Relaxed point defects in CaMo2O7 (P21)

Each is one defect in a periodic cell, named by the atoms that it adds and removes. Nearby atoms may have rearranged, and its site needn't be the most stable one. Unless it was free, the lattice is the bulk crystal's, which may come from another functional.

Cu in place of one Ca atom (Ca5CuMo12O42, charge +1), relaxed in HSE06:
60
Lattice="6.9899 7.3312 0.0153 -1.4052 7.3312 7.2209 5.5848 -7.3312 7.2362" pbc="T T T"
O 1.303 1.832 0.53
O 5.868 3.883 1.991
O 0.997 -0.191 2.169
O 2.982 3.738 2.26
Mo 4.624 4.313 3.108
O 4.604 5.977 3.304
O 0.978 2.271 3.619
Mo 1.092 0.62 3.787
Mo 7.804 0.846 4.136
O 7.762 2.521 4.091
O 2.713 0.257 4.673
O 4.819 3.558 4.65
O 4.995 10.908 4.672
O 6.897 7.475 4.933
O 2.602 7.666 4.889
O 6.624 0.285 5.281
Mo 3.319 0.057 6.426
Mo 3.454 7.408 6.527
Mo 10.07 0.001 6.608
O 4.483 6.033 6.615
O 4.307 -1.323 6.758
O 2.25 10.53 6.83
Ca 4.598 -3.786 6.927
O 9.239 3.615 6.926
Ca 4.8 3.706 6.935
O 2.299 4.096 6.851
Ca 4.707 11.043 6.92
O 4.273 1.386 6.972
O 4.535 8.693 6.977
O 11.154 1.244 7.109
O 6.876 -2.731 7.332
O 8.896 7.324 7.4
O 6.905 5.067 7.499
O -0.194 5.48 7.465
Ca 6.569 7.444 7.473
O 6.987 10.048 7.53
Ca 6.404 -0.011 7.603
O 8.694 -0.044 7.647
Cu -0.181 7.337 7.585
O 2.222 7.251 7.688
O 6.858 2.361 7.786
Mo 0.924 4.127 7.845
Mo 7.893 -4.01 7.865
Mo 7.902 3.733 7.982
O 4.478 -3.38 9.198
O 4.414 3.849 9.211
O 1.532 4.134 9.552
O 8.58 3.944 9.679
O 6.23 7.554 9.736
O 6.122 0.056 10.052
Mo 3.263 4.365 10.391
Mo 10.298 4.396 10.41
O 3.464 5.998 10.688
O 10.379 6.052 10.658
O 6.261 2.356 11.54
Mo 6.424 0.702 11.611
O 3.389 3.491 11.878
O 8.061 7.656 12.114
O 5.453 0.036 12.986
O 9.459 5.814 13.916

Cu in place of one Ca atom (Ca5CuMo12O42, atomic moments summing to 1 μB), loosely relaxed in HSE06:
60
Lattice="6.9899 7.3312 0.0153 -1.4052 7.3312 7.2209 5.5848 -7.3312 7.2362" pbc="T T T"
O 5.871 3.87 2.007
O 0.919 -0.138 2.269
O 2.985 3.767 2.306
Mo 4.631 4.318 3.122
O 4.62 5.985 3.296
O 0.919 2.275 3.685
Mo 1.037 0.619 3.855
Mo 7.813 0.796 4.13
O 7.75 2.469 4.073
O 2.694 0.239 4.727
O 4.836 3.573 4.671
O 2.597 7.635 4.901
O 6.849 7.444 5.02
O 6.633 0.231 5.27
Mo 3.294 0.04 6.464
Mo 10.106 0.011 6.615
Mo 3.393 7.405 6.557
O 4.414 6.021 6.684
O 4.285 -1.349 6.764
O 2.306 3.973 6.839
O 2.268 10.647 6.835
Ca 4.668 -3.769 6.949
O 9.258 3.609 6.907
Ca 4.763 3.689 6.944
Ca 4.733 11.035 6.943
O 4.272 1.361 6.997
O 4.476 8.692 6.996
O 11.156 1.284 7.115
O 6.87 -2.579 7.366
Ca 6.53 7.424 7.443
O 6.889 5.032 7.462
O -0.141 5.329 7.454
O 8.883 7.298 7.456
O 6.966 9.912 7.546
Ca 6.407 -0.079 7.604
O 8.729 -0.056 7.646
Cu -0.203 7.344 7.575
O 6.914 -5.325 7.727
O 6.877 2.324 7.733
O 2.131 7.28 7.692
Mo 0.924 3.995 7.842
Mo 7.899 -3.885 7.868
Mo 7.9 3.706 7.939
O 4.452 -3.374 9.212
O 4.427 3.815 9.226
O 8.555 3.907 9.649
O 1.542 4.055 9.565
O 6.244 7.483 9.741
O 6.142 -0.007 9.975
Mo 3.255 4.357 10.377
Mo 10.253 4.394 10.403
O 3.439 6.003 10.612
O 10.295 6.054 10.629
Mo 6.42 0.675 11.542
O 6.257 2.337 11.462
O 3.387 3.539 11.896
O 10.529 3.596 11.913
O 8.077 7.636 12.118
O 5.429 0.056 12.856
O 9.537 5.849 13.939

Cu in place of one Ca atom (Ca5CuMo12O42, charge -1), loosely relaxed in HSE06:
60
Lattice="6.9899 7.3312 0.0153 -1.4052 7.3312 7.2209 5.5848 -7.3312 7.2362" pbc="T T T"
O 5.882 3.899 2.014
O 0.857 -0.094 2.332
O 3 3.887 2.35
Mo 4.661 4.364 3.145
O 4.688 6.03 3.34
O 0.89 2.31 3.727
Mo 1.007 0.643 3.892
O 7.779 2.424 3.989
Mo 7.844 0.75 4.112
O 2.692 0.245 4.748
O 4.876 3.588 4.683
O 2.562 7.592 4.932
O 6.824 7.437 5.069
O 6.655 0.228 5.259
Mo 3.279 0.023 6.473
Mo 10.139 0.042 6.626
Mo 3.324 7.378 6.596
O 4.251 -1.383 6.73
O 4.351 5.988 6.745
O 2.334 3.725 6.796
O 9.279 3.61 6.905
Ca 4.74 3.655 6.945
Ca 4.768 -3.755 6.957
O 4.296 1.319 7.024
Ca 4.745 11.038 6.955
O 11.145 1.347 7.106
O 4.38 8.689 7.05
O -0.11 5.039 7.313
O 6.888 -2.353 7.37
O 6.894 5.018 7.42
Ca 6.482 7.37 7.427
O 8.875 7.268 7.48
Ca 6.413 -0.031 7.615
Cu -0.159 7.304 7.578
O 6.968 9.69 7.616
O 6.907 -5.026 7.689
O 8.756 -0.015 7.655
O 6.894 2.325 7.718
O 2.026 7.246 7.685
Mo 0.948 3.783 7.811
Mo 7.927 -3.664 7.869
Mo 7.913 3.71 7.922
O 4.441 -3.348 9.214
O 4.441 3.807 9.227
O 1.563 4.008 9.545
O 8.549 3.926 9.639
O 6.269 7.374 9.749
O 6.129 -0.031 9.937
Mo 3.249 4.349 10.361
Mo 10.241 4.404 10.406
O 3.421 6.002 10.582
O 10.269 6.064 10.64
O 6.269 2.358 11.424
Mo 6.4 0.683 11.51
O 3.38 3.552 11.893
O 10.507 3.595 11.913
O 8.102 7.623 12.117
O 5.371 0.106 12.776
O 9.589 5.893 13.976
O 7.887 3.492 14.068
